Relaxed structures: Pnma Nb2C(201) on Fm-3m Ar(111)

2 cells of Nb2C(201) on 8 of Ar(111), with [010] along [1-21]; the film is strained by +2.7% and −0.9% in the plane and −0.6% along its normal. The learned potential PET-MAD placed the film on the substrate, for up to three pairs of terminations. DFT then relaxed up to 6 Å on each side of the interface, with the rest of the substrate held and the rest of the film rigid, and the same atoms of each slab alone.

The interface (56 Ar, 32 C and 64 Nb atoms), relaxed in r2SCAN+rVV10:
152
Lattice="0 6.3399 0 -14.6413 0 0 0 0 50.4" pbc="T T F"
Ar -12.845 3.157 6.972
Ar -9.185 3.157 6.972
Ar -5.524 3.157 6.972
Ar -1.864 3.157 6.972
Ar -11.015 6.327 6.972
Ar -7.355 6.327 6.972
Ar -3.694 6.327 6.972
Ar -0.034 6.327 6.972
Ar -12.854 1.038 10.06
Ar -9.193 1.038 10.06
Ar -5.533 1.038 10.06
Ar -1.873 1.038 10.06
Ar -11.024 4.208 10.06
Ar -7.363 4.208 10.06
Ar -3.703 4.208 10.06
Ar -0.043 4.208 10.06
Ar -10.981 2.113 13.2
Ar -7.321 2.113 13.2
Ar -3.66 2.113 13.2
Ar 0 2.113 13.2
Ar -12.811 5.283 13.2
Ar -9.151 5.283 13.2
Ar -5.49 5.283 13.2
Ar -1.83 5.283 13.2
Ar -10.981 0 16.189
Ar -7.321 0 16.189
Ar -3.66 0 16.189
Ar 0 0 16.189
Ar -12.811 3.17 16.189
Ar -9.151 3.17 16.189
Ar -5.49 3.17 16.189
Ar -1.83 3.17 16.189
Ar -12.811 1.057 19.177
Ar -9.151 1.057 19.177
Ar -5.49 1.057 19.177
Ar -1.83 1.057 19.177
Ar -10.981 4.227 19.177
Ar -7.321 4.227 19.177
Ar -3.66 4.227 19.177
Ar 0 4.227 19.177
Ar -10.944 1.889 22.208
Ar -7.229 2.036 22.167
Ar -9.046 5.15 22.173
Ar -5.284 5.076 22.204
Ar -14.598 1.738 22.335
Ar -3.561 1.839 22.426
Ar -12.706 5.005 22.37
Ar -1.647 4.888 23.029
Ar -7.066 6.269 24.986
Ar -9.218 2.971 25.097
Ar -12.883 2.869 25.347
Ar -10.685 6.124 25.256
Ar -5.37 3.133 25.43
Ar -3.541 6.295 25.802
Ar -1.736 3.055 26.393
Ar -14.592 6.177 26.915
Nb -9.593 2.939 27.943
Nb -9.65 6.107 27.952
Nb -7.252 1.351 29.069
Nb -7.252 4.519 29.067
C -5.713 2.934 29.237
C -5.715 6.104 29.228
C -9.423 1.353 29.347
C -9.422 4.522 29.348
Nb -4.355 1.35 29.723
Nb -11.537 1.351 29.704
Nb -11.537 4.519 29.704
Nb -4.355 4.519 29.723
Nb -9.259 2.937 30.857
Nb -1.918 2.93 30.89
Nb -9.258 6.107 30.857
Nb -1.918 6.1 30.89
C -0.442 1.345 31.019
C -0.442 4.516 31.019
C -11.433 2.936 31.158
C -11.438 6.105 31.154
Nb -13.66 2.932 31.433
Nb -13.662 6.101 31.442
Nb -6.354 2.935 31.465
Nb -6.352 6.105 31.464
Nb -3.98 1.342 32.587
Nb -3.98 4.512 32.587
Nb -11.256 1.35 32.674
Nb -11.256 4.521 32.674
C -6.167 1.347 32.976
C -2.481 2.927 32.957
C -6.167 4.517 32.976
C -2.481 6.097 32.957
Nb -0.988 1.343 33.299
Nb -8.315 1.359 33.335
Nb -8.315 4.53 33.335
Nb -0.988 4.512 33.299
Nb -13.247 2.926 34.49
Nb -5.946 2.924 34.465
Nb -13.247 6.096 34.49
Nb -5.946 6.094 34.465
C -11.777 1.356 34.845
C -8.11 2.953 34.834
C -11.777 4.526 34.845
C -8.11 6.123 34.834
Nb -3.057 2.922 35.103
Nb -3.057 6.092 35.103
Nb -10.301 2.944 35.198
Nb -10.301 6.114 35.198
Nb -0.664 1.339 36.251
Nb -7.914 1.367 36.344
Nb -7.914 4.537 36.344
Nb -0.664 4.509 36.251
C -2.858 1.34 36.613
C -13.827 2.929 36.605
C -2.858 4.51 36.613
C -13.827 6.099 36.605
Nb -12.355 1.353 36.963
Nb -5.021 1.366 36.982
Nb -12.355 4.523 36.963
Nb -5.021 4.536 36.982
Nb -9.963 2.944 38.121
Nb -2.643 2.931 38.099
Nb -9.963 6.114 38.121
Nb -2.643 6.101 38.099
C -4.801 2.943 38.45
C -4.801 6.113 38.45
C -8.491 1.359 38.484
C -8.491 4.529 38.484
Nb -14.355 2.936 38.754
Nb -6.983 2.943 38.835
Nb -14.355 6.106 38.754
Nb -6.983 6.113 38.835
Nb -4.613 1.354 39.949
Nb -4.613 4.524 39.949
Nb -11.946 1.354 39.985
Nb -11.946 4.524 39.985
C -14.183 1.352 40.261
C -14.183 4.522 40.261
C -10.521 2.941 40.352
C -10.521 6.111 40.352
Nb -9.045 1.355 40.546
Nb -9.045 4.525 40.546
Nb -1.723 1.352 40.562
Nb -1.723 4.522 40.562
Nb -14.108 2.939 41.723
Nb -6.611 2.937 41.699
Nb -14.108 6.109 41.723
Nb -6.611 6.107 41.699
C -1.575 2.937 42.031
C -1.575 6.107 42.031
C -5.288 1.35 42.16
C -5.288 4.52 42.16
Nb -3.735 2.93 42.334
Nb -3.735 6.1 42.334
Nb -1.394 1.354 43.438
Nb -1.394 4.524 43.438

The strained slab of Pnma Nb2C(201) alone (32 C and 64 Nb atoms), relaxed in r2SCAN+rVV10:
96
Lattice="0 6.3399 0 -14.6413 0 0 0 0 28.8" pbc="T T F"
Nb -9.635 2.936 6.633
Nb -9.63 6.109 6.632
Nb -7.266 1.352 7.739
Nb -7.266 4.523 7.741
C -5.731 2.937 7.912
C -5.731 6.107 7.912
C -9.435 1.354 8.032
C -9.436 4.524 8.029
Nb -11.552 1.354 8.377
Nb -4.369 1.352 8.395
Nb -11.552 4.523 8.378
Nb -4.368 4.522 8.395
Nb -9.273 2.94 9.53
Nb -9.273 6.11 9.53
Nb -1.932 2.933 9.568
Nb -1.932 6.103 9.568
C -0.455 1.349 9.695
C -0.455 4.519 9.696
C -11.45 2.938 9.831
C -11.45 6.108 9.83
Nb -13.674 2.935 10.114
Nb -6.36 2.937 10.143
Nb -13.674 6.104 10.114
Nb -6.36 6.107 10.144
Nb -3.992 1.345 11.262
Nb -11.269 1.353 11.349
Nb -11.269 4.523 11.349
Nb -3.992 4.515 11.262
C -2.494 2.93 11.632
C -2.494 6.1 11.632
C -6.18 1.35 11.652
C -6.18 4.519 11.652
Nb -1.001 1.346 11.974
Nb -8.328 1.362 12.011
Nb -8.328 4.532 12.011
Nb -1.001 4.516 11.974
Nb -5.959 2.927 13.141
Nb -5.959 6.097 13.141
Nb -13.261 2.93 13.166
Nb -13.261 6.1 13.166
C -11.791 1.36 13.521
C -8.124 2.956 13.509
C -11.791 4.53 13.521
C -8.124 6.126 13.509
Nb -3.071 2.925 13.779
Nb -3.071 6.095 13.779
Nb -10.314 2.947 13.874
Nb -10.314 6.117 13.874
Nb -0.677 1.342 14.927
Nb -0.677 4.512 14.927
Nb -7.928 1.37 15.02
Nb -7.928 4.54 15.02
C -2.872 1.343 15.289
C -13.84 2.932 15.281
C -2.872 4.513 15.289
C -13.84 6.102 15.281
Nb -12.368 1.356 15.638
Nb -12.368 4.526 15.638
Nb -5.035 1.369 15.658
Nb -5.035 4.539 15.658
Nb -9.977 2.947 16.797
Nb -2.656 2.935 16.775
Nb -9.977 6.117 16.797
Nb -2.656 6.104 16.775
C -4.814 2.947 17.126
C -4.814 6.116 17.126
C -8.505 1.363 17.16
C -8.505 4.533 17.16
Nb -14.368 2.939 17.429
Nb -14.368 6.109 17.429
Nb -6.997 2.947 17.511
Nb -6.997 6.117 17.511
Nb -4.626 1.357 18.624
Nb -4.626 4.527 18.624
Nb -11.96 1.357 18.66
Nb -11.96 4.527 18.66
C -14.197 1.355 18.936
C -14.197 4.525 18.936
C -10.535 2.944 19.027
C -10.535 6.114 19.027
Nb -9.059 1.358 19.221
Nb -1.737 1.355 19.238
Nb -9.059 4.528 19.221
Nb -1.737 4.525 19.238
Nb -14.122 2.943 20.399
Nb -6.625 2.94 20.375
Nb -14.122 6.113 20.399
Nb -6.625 6.11 20.375
C -1.588 2.941 20.706
C -1.588 6.11 20.706
C -5.302 1.353 20.836
C -5.302 4.523 20.836
Nb -3.749 2.934 21.009
Nb -3.749 6.104 21.009
Nb -1.407 1.357 22.113
Nb -1.407 4.527 22.113

The interface (56 Ar, 32 C and 64 Nb atoms), relaxed in r2SCAN+rVV10:
152
Lattice="0 6.3399 0 -14.6413 0 0 0 0 48" pbc="T T F"
Ar -12.845 3.157 6.549
Ar -9.185 3.157 6.549
Ar -5.524 3.157 6.549
Ar -1.864 3.157 6.549
Ar -11.015 6.327 6.549
Ar -7.355 6.327 6.549
Ar -3.694 6.327 6.549
Ar -0.034 6.327 6.549
Ar -12.854 1.038 9.637
Ar -9.193 1.038 9.637
Ar -5.533 1.038 9.637
Ar -1.873 1.038 9.637
Ar -11.024 4.208 9.637
Ar -7.363 4.208 9.637
Ar -3.703 4.208 9.637
Ar -0.043 4.208 9.637
Ar -10.981 2.113 12.777
Ar -7.321 2.113 12.777
Ar -3.66 2.113 12.777
Ar 0 2.113 12.777
Ar -12.811 5.283 12.777
Ar -9.151 5.283 12.777
Ar -5.49 5.283 12.777
Ar -1.83 5.283 12.777
Ar -10.981 0 15.766
Ar -7.321 0 15.766
Ar -3.66 0 15.766
Ar 0 0 15.766
Ar -12.811 3.17 15.766
Ar -9.151 3.17 15.766
Ar -5.49 3.17 15.766
Ar -1.83 3.17 15.766
Ar -12.811 1.057 18.755
Ar -9.151 1.057 18.755
Ar -5.49 1.057 18.755
Ar -1.83 1.057 18.755
Ar -10.981 4.227 18.755
Ar -7.321 4.227 18.755
Ar -3.66 4.227 18.755
Ar 0 4.227 18.755
Ar -9.01 5.341 21.849
Ar -14.502 2.181 21.904
Ar -10.855 2.202 21.885
Ar -7.179 2.174 21.885
Ar -3.531 2.16 21.89
Ar -12.697 5.328 21.854
Ar -5.359 5.326 21.867
Ar -1.698 5.325 21.861
Ar -10.885 0.08 24.81
Ar -3.502 0.024 24.914
Ar -14.483 0.099 24.94
Ar -7.143 0.053 24.922
Ar -8.919 3.248 24.979
Ar -5.255 3.196 25.044
Ar -1.631 3.229 25.074
Ar -12.633 3.325 25.369
Nb -4.908 3.109 28.224
Nb -4.891 6.275 28.238
Nb -12.014 0.444 28.321
C -3.371 1.535 28.346
Nb -12.435 3.06 28.267
C -3.373 4.687 28.349
C -7.025 3.107 28.55
C -6.98 6.286 28.578
Nb -1.974 3.11 28.828
Nb -1.983 6.275 28.839
Nb -9.135 3.062 28.864
Nb -9.095 6.278 28.879
Nb -14.189 1.538 29.954
Nb -6.825 1.526 29.962
Nb -14.166 4.711 29.96
Nb -6.84 4.684 29.95
C -8.996 1.508 30.314
C -9.006 4.68 30.282
C -12.715 6.283 30.291
C -12.704 3.13 30.36
Nb -11.212 1.523 30.644
Nb -3.986 1.529 30.586
Nb -11.211 4.696 30.583
Nb -3.987 4.699 30.585
Nb -1.6 3.105 31.704
Nb -1.602 6.274 31.698
Nb -8.827 3.114 31.817
Nb -8.834 6.266 31.825
C -0.11 1.518 32.084
C -3.786 3.109 32.105
C -0.105 4.694 32.059
C -3.787 6.278 32.105
Nb -13.268 3.103 32.416
Nb -13.253 6.279 32.417
Nb -5.928 3.119 32.483
Nb -5.927 6.288 32.485
Nb -10.859 1.516 33.629
Nb -3.558 1.514 33.603
Nb -10.859 4.686 33.629
Nb -3.558 4.684 33.603
C -5.722 1.543 33.972
C -9.389 3.116 33.983
C -5.722 4.713 33.972
C -9.389 6.286 33.983
Nb -0.669 1.512 34.241
Nb -0.669 4.682 34.241
Nb -7.913 1.534 34.337
Nb -7.913 4.704 34.337
Nb -12.917 3.099 35.389
Nb -12.917 6.269 35.389
Nb -5.526 3.127 35.482
Nb -5.526 6.297 35.482
C -11.439 1.519 35.743
C -11.439 4.689 35.743
C -0.47 3.099 35.752
C -0.47 6.269 35.752
Nb -9.967 3.113 36.101
Nb -2.633 3.126 36.12
Nb -9.967 6.283 36.101
Nb -2.633 6.295 36.12
Nb -0.249 1.521 37.244
Nb -0.249 4.691 37.244
Nb -7.558 1.532 37.303
Nb -7.558 4.702 37.303
C -2.411 1.533 37.586
C -2.411 4.703 37.586
C -6.088 3.118 37.664
C -6.088 6.288 37.664
Nb -11.977 1.529 37.883
Nb -11.977 4.699 37.883
Nb -4.588 1.533 38
Nb -4.588 4.703 38
Nb -9.617 3.112 39.117
Nb -2.21 3.115 39.093
Nb -9.617 6.282 39.117
Nb -2.21 6.285 39.093
C -8.086 1.528 39.373
C -11.821 3.117 39.417
C -8.086 4.698 39.373
C -11.821 6.287 39.417
Nb -13.994 3.115 39.724
Nb -13.994 6.285 39.724
Nb -6.622 3.113 39.771
Nb -6.622 6.283 39.771
Nb -11.682 1.535 40.821
Nb -11.682 4.705 40.821
Nb -4.195 1.529 40.863
Nb -4.195 4.699 40.863
C -13.819 1.526 41.105
C -13.819 4.696 41.105
Nb -8.841 1.481 41.337
C -2.821 3.112 41.333
Nb -8.841 4.651 41.337
C -2.821 6.282 41.333
Nb -1.3 1.524 41.399
Nb -1.3 4.694 41.399

The strained slab of Pnma Nb2C(201) alone (32 C and 64 Nb atoms), relaxed in r2SCAN+rVV10:
96
Lattice="0 6.3399 0 -14.6413 0 0 0 0 26.88" pbc="T T F"
Nb -4.92 3.127 6.805
Nb -4.909 6.293 6.811
Nb -12.049 0.464 6.898
C -3.388 1.552 6.929
Nb -12.44 3.09 6.866
C -3.392 4.706 6.924
C -7.032 3.126 7.139
C -6.992 6.305 7.155
Nb -9.143 3.08 7.437
Nb -1.99 3.131 7.404
Nb -9.109 6.297 7.447
Nb -2 6.293 7.41
Nb -6.84 1.543 8.544
Nb -14.208 1.556 8.53
Nb -14.181 4.731 8.534
Nb -6.856 4.705 8.531
C -9.011 1.527 8.887
C -12.718 3.146 8.936
C -9.021 4.699 8.855
C -12.728 6.304 8.874
Nb -11.224 1.536 9.227
Nb -4.002 1.549 9.166
Nb -11.222 4.715 9.163
Nb -4.005 4.719 9.164
Nb -1.616 3.125 10.279
Nb -1.618 6.292 10.274
Nb -8.842 3.132 10.394
Nb -8.848 6.286 10.401
C -0.122 4.713 10.636
C -0.127 1.537 10.662
C -3.802 3.129 10.681
C -3.802 6.298 10.682
Nb -13.283 3.122 10.991
Nb -13.271 6.298 10.994
Nb -5.944 3.14 11.061
Nb -5.943 6.308 11.063
Nb -10.874 1.537 12.206
Nb -3.573 1.534 12.181
Nb -10.874 4.707 12.206
Nb -3.573 4.704 12.181
C -5.738 1.563 12.549
C -5.738 4.733 12.549
C -9.405 3.137 12.561
C -9.405 6.307 12.561
Nb -0.684 1.532 12.819
Nb -0.684 4.702 12.819
Nb -7.928 1.554 12.914
Nb -7.928 4.724 12.914
Nb -12.932 3.119 13.967
Nb -12.932 6.289 13.967
Nb -5.541 3.147 14.06
Nb -5.541 6.317 14.06
C -11.454 1.539 14.321
C -0.485 3.12 14.329
C -11.454 4.709 14.321
C -0.485 6.29 14.329
Nb -9.982 3.133 14.678
Nb -2.648 3.146 14.698
Nb -9.982 6.303 14.678
Nb -2.648 6.316 14.698
Nb -0.264 1.541 15.822
Nb -0.264 4.711 15.822
Nb -7.574 1.552 15.881
Nb -7.574 4.722 15.881
C -2.426 1.554 16.163
C -6.103 3.138 16.242
C -2.426 4.724 16.163
C -6.103 6.308 16.242
Nb -11.992 1.549 16.46
Nb -11.992 4.719 16.46
Nb -4.603 1.553 16.578
Nb -4.603 4.723 16.578
Nb -9.632 3.132 17.694
Nb -2.225 3.135 17.671
Nb -9.632 6.302 17.694
Nb -2.225 6.305 17.671
C -8.101 1.548 17.951
C -11.836 3.137 17.995
C -8.101 4.718 17.951
C -11.836 6.307 17.995
Nb -14.01 3.135 18.302
Nb -6.637 3.133 18.349
Nb -14.01 6.305 18.302
Nb -6.637 6.303 18.349
Nb -4.21 1.55 19.441
Nb -11.697 1.555 19.399
Nb -11.697 4.725 19.399
Nb -4.21 4.719 19.441
C -13.834 1.547 19.682
C -13.834 4.717 19.682
Nb -8.856 1.501 19.915
C -2.837 3.132 19.91
Nb -8.856 4.671 19.915
C -2.837 6.302 19.91
Nb -1.316 1.544 19.977
Nb -1.316 4.714 19.977

The interface (56 Ar, 32 C and 64 Nb atoms), relaxed in r2SCAN+rVV10:
152
Lattice="0 6.3399 0 -14.6413 0 0 0 0 50.4" pbc="T T F"
Ar -12.845 3.157 7.681
Ar -9.185 3.157 7.681
Ar -5.524 3.157 7.681
Ar -1.864 3.157 7.681
Ar -11.015 6.327 7.681
Ar -7.355 6.327 7.681
Ar -3.694 6.327 7.681
Ar -0.034 6.327 7.681
Ar -12.854 1.038 10.77
Ar -9.193 1.038 10.77
Ar -5.533 1.038 10.77
Ar -1.873 1.038 10.77
Ar -11.024 4.208 10.77
Ar -7.363 4.208 10.77
Ar -3.703 4.208 10.77
Ar -0.043 4.208 10.77
Ar -10.981 2.113 13.91
Ar -7.321 2.113 13.91
Ar -3.66 2.113 13.91
Ar 0 2.113 13.91
Ar -12.811 5.283 13.91
Ar -9.151 5.283 13.91
Ar -5.49 5.283 13.91
Ar -1.83 5.283 13.91
Ar -10.981 0 16.898
Ar -7.321 0 16.898
Ar -3.66 0 16.898
Ar 0 0 16.898
Ar -12.811 3.17 16.898
Ar -9.151 3.17 16.898
Ar -5.49 3.17 16.898
Ar -1.83 3.17 16.898
Ar -12.811 1.057 19.887
Ar -9.151 1.057 19.887
Ar -5.49 1.057 19.887
Ar -1.83 1.057 19.887
Ar -10.981 4.227 19.887
Ar -7.321 4.227 19.887
Ar -3.66 4.227 19.887
Ar 0 4.227 19.887
Ar -9.183 5.214 22.917
Ar -5.457 5.239 22.923
Ar -7.324 2.104 22.985
Ar -3.641 2.084 23.035
Ar -12.812 5.224 23.005
Ar -1.818 5.243 22.979
Ar -14.63 2.086 23.101
Ar -10.983 2.048 23.173
Ar -7.344 6.196 25.798
Ar -5.479 3.063 26.109
Ar -0.013 6.184 26.094
Ar -3.641 6.251 26.072
Ar -10.994 6.076 26.173
Ar -9.206 2.982 26.322
Ar -12.817 2.925 26.444
Ar -1.805 3.091 26.396
Nb -1.602 0.068 29.509
Nb -9.055 3.233 29.516
Nb -1.602 3.237 29.498
Nb -9.049 0.023 29.55
C -0.105 1.654 29.698
C -0.105 4.821 29.698
C -11.065 0.071 29.834
C -11.061 3.239 29.813
Nb -6.14 0.062 30.023
Nb -6.132 3.241 30.021
Nb -13.286 0.068 30.104
Nb -13.285 3.238 30.097
Nb -3.705 1.654 31.081
Nb -3.705 4.824 31.082
Nb -10.958 1.657 31.215
Nb -10.965 4.819 31.217
C -5.893 1.651 31.434
C -5.894 4.823 31.44
C -2.191 0.071 31.51
C -2.19 3.241 31.507
Nb -8.051 1.656 31.847
Nb -0.708 1.66 31.882
Nb -8.048 4.825 31.857
Nb -0.709 4.825 31.882
Nb -12.978 0.077 33.035
Nb -5.68 0.066 32.965
Nb -12.977 3.246 33.036
Nb -5.68 3.233 32.963
C -7.829 0.064 33.373
C -11.498 1.659 33.389
C -7.83 3.232 33.373
C -11.499 4.83 33.39
Nb -2.769 0.081 33.622
Nb -2.768 3.25 33.621
Nb -10.025 0.072 33.724
Nb -10.026 3.243 33.722
Nb -0.381 1.673 34.788
Nb -0.381 4.843 34.788
Nb -7.631 1.644 34.881
Nb -7.631 4.814 34.881
C -13.544 0.083 35.142
C -13.544 3.252 35.142
C -2.576 1.672 35.151
C -2.576 4.842 35.151
Nb -4.738 1.646 35.519
Nb -12.072 1.658 35.5
Nb -12.072 4.828 35.5
Nb -4.738 4.816 35.519
Nb -9.662 0.085 36.684
Nb -2.361 0.088 36.659
Nb -9.662 3.255 36.684
Nb -2.361 3.258 36.659
C -4.525 0.059 37.027
C -8.192 1.655 37.038
C -4.525 3.228 37.027
C -8.192 4.825 37.038
Nb -14.113 0.089 37.297
Nb -14.113 3.259 37.297
Nb -6.715 0.068 37.392
Nb -6.715 3.237 37.392
Nb -11.72 1.671 38.446
Nb -11.72 4.841 38.446
Nb -4.334 1.653 38.545
Nb -4.334 4.823 38.545
C -10.228 0.083 38.777
C -13.914 1.673 38.791
C -10.228 3.253 38.777
C -13.914 4.843 38.791
Nb -8.764 1.666 39.152
Nb -1.442 1.671 39.201
Nb -8.764 4.836 39.152
Nb -1.442 4.84 39.201
Nb -13.684 0.086 40.321
Nb -6.382 0.08 40.315
Nb -13.684 3.256 40.321
Nb -6.382 3.25 40.315
C -1.21 0.085 40.699
C -4.917 1.665 40.669
C -1.21 3.255 40.699
C -4.917 4.835 40.669
Nb -10.801 0.085 40.918
Nb -10.801 3.255 40.918
Nb -3.413 0.081 41.067
Nb -3.413 3.251 41.067
Nb -8.487 1.667 42.113
Nb -0.937 1.67 42.106
Nb -8.487 4.836 42.113
Nb -0.937 4.84 42.106
C -10.687 1.67 42.299
C -10.687 4.84 42.299
C -7.05 0.081 42.505
C -7.05 3.25 42.505
Nb -12.724 1.674 42.575
Nb -12.724 4.843 42.575
Nb -5.565 1.666 42.664
Nb -5.565 4.836 42.664

The strained slab of Pnma Nb2C(201) alone (32 C and 64 Nb atoms), relaxed in r2SCAN+rVV10:
96
Lattice="0 6.3399 0 -14.6413 0 0 0 0 26.88" pbc="T T F"
Nb -9.072 0.086 6.886
Nb -1.61 0.092 6.859
Nb -9.072 3.258 6.886
Nb -1.61 3.262 6.859
C -0.117 1.676 7.05
C -0.117 4.846 7.05
C -11.086 0.088 7.178
C -11.086 3.258 7.178
Nb -13.296 0.091 7.445
Nb -6.156 0.081 7.364
Nb -13.296 3.261 7.445
Nb -6.155 3.251 7.364
Nb -3.718 1.675 8.44
Nb -3.718 4.845 8.44
Nb -10.976 1.673 8.571
Nb -10.976 4.843 8.571
C -5.908 1.666 8.779
C -5.908 4.836 8.779
C -2.205 0.091 8.858
C -2.205 3.261 8.858
Nb -8.066 1.667 9.194
Nb -0.724 1.677 9.234
Nb -8.066 4.837 9.195
Nb -0.724 4.847 9.234
Nb -5.699 0.081 10.307
Nb -5.699 3.25 10.307
Nb -12.993 0.093 10.386
Nb -12.993 3.263 10.386
C -7.846 0.08 10.719
C -11.515 1.675 10.741
C -7.846 3.25 10.719
C -11.515 4.845 10.741
Nb -2.788 0.098 10.973
Nb -2.788 3.268 10.973
Nb -10.041 0.088 11.074
Nb -10.041 3.258 11.074
Nb -0.4 1.689 12.137
Nb -0.4 4.859 12.137
Nb -7.65 1.661 12.23
Nb -7.65 4.831 12.23
C -13.562 0.099 12.491
C -2.594 1.689 12.499
C -13.562 3.269 12.491
C -2.594 4.859 12.499
Nb -12.091 1.675 12.848
Nb -12.091 4.845 12.848
Nb -4.757 1.663 12.868
Nb -4.757 4.833 12.868
Nb -9.68 0.102 14.033
Nb -2.379 0.105 14.007
Nb -9.68 3.272 14.033
Nb -2.379 3.275 14.007
C -4.543 0.075 14.376
C -8.21 1.672 14.387
C -4.543 3.245 14.376
C -8.21 4.842 14.387
Nb -14.132 0.106 14.646
Nb -14.132 3.276 14.646
Nb -6.734 0.085 14.741
Nb -6.734 3.254 14.741
Nb -11.739 1.688 15.795
Nb -11.739 4.858 15.795
Nb -4.352 1.67 15.894
Nb -4.352 4.84 15.894
C -10.246 0.1 16.126
C -13.932 1.689 16.14
C -10.246 3.27 16.126
C -13.932 4.859 16.14
Nb -8.782 1.683 16.5
Nb -8.782 4.853 16.5
Nb -1.46 1.687 16.55
Nb -1.46 4.857 16.55
Nb -13.702 0.103 17.67
Nb -6.4 0.097 17.664
Nb -13.702 3.273 17.67
Nb -6.4 3.267 17.664
C -1.228 0.102 18.048
C -4.936 1.682 18.018
C -1.228 3.272 18.048
C -4.936 4.852 18.018
Nb -10.819 0.102 18.267
Nb -10.819 3.272 18.267
Nb -3.431 0.098 18.416
Nb -3.431 3.268 18.416
Nb -8.506 1.683 19.462
Nb -0.955 1.687 19.455
Nb -8.506 4.853 19.462
Nb -0.955 4.857 19.455
C -10.705 1.687 19.648
C -10.705 4.857 19.648
C -7.068 0.097 19.854
Nb -12.742 1.691 19.924
C -7.068 3.267 19.854
Nb -12.742 4.861 19.924
Nb -5.583 1.683 20.013
Nb -5.583 4.853 20.013
